Relaxed surfaces of NbTe4 (P4/mcc)

Miller indices refer to the conventional cell with roughly a = 6.6 Å, c = 6.9 Å. A slab's termination, or an adsorbate's site, needn't be the most stable one. Unless it was free, the lattice is the bulk crystal's, which may come from another functional.

A (001) slab with N added as an adsorbate (1 N, 4 Nb and 16 Te atoms), relaxed in r2SCAN with the first 17 atoms held:
21
Lattice="6.5943 0 0 0 6.5943 0 0 0 28.6742" pbc="T T F"
Te 1.272 0.494 5.951
Te 5.322 6.1 5.951
Nb 0 0 8.302
Te 2.199 0.963 9.715
Te 5.634 2.165 9.677
Te 0.961 4.429 9.677
Te 4.395 5.631 9.715
Nb 0 0 11.48
Te 4.422 0.941 13.087
Te 0.941 2.173 13.087
Te 5.653 4.422 13.087
Te 2.173 5.653 13.087
Nb 0 0 14.694
Te 2.165 0.961 16.497
Te 5.631 2.199 16.46
Te 0.963 4.395 16.46
Te 4.429 5.634 16.497
Nb 0.129 0.008 18.214
N 5.006 5.963 18.355
Te 1.644 5.696 20.33
Te 0.572 1.591 20.449

A (001) slab (4 Nb and 16 Te atoms), relaxed in r2SCAN with the first 17 atoms held:
20
Lattice="6.5943 0 0 0 6.5943 0 0 0 28.6742" pbc="T T F"
Te 1.272 0.494 5.951
Te 5.322 6.1 5.951
Nb 0 0 8.302
Te 2.199 0.963 9.715
Te 5.634 2.165 9.677
Te 0.961 4.429 9.677
Te 4.395 5.631 9.715
Nb 0 0 11.48
Te 4.422 0.941 13.087
Te 0.941 2.173 13.087
Te 5.653 4.422 13.087
Te 2.173 5.653 13.087
Nb 0 0 14.694
Te 2.165 0.961 16.497
Te 5.631 2.199 16.46
Te 0.963 4.395 16.46
Te 4.429 5.634 16.497
Nb 0 0.002 17.873
Te 6.103 1.27 20.226
Te 0.496 5.32 20.22
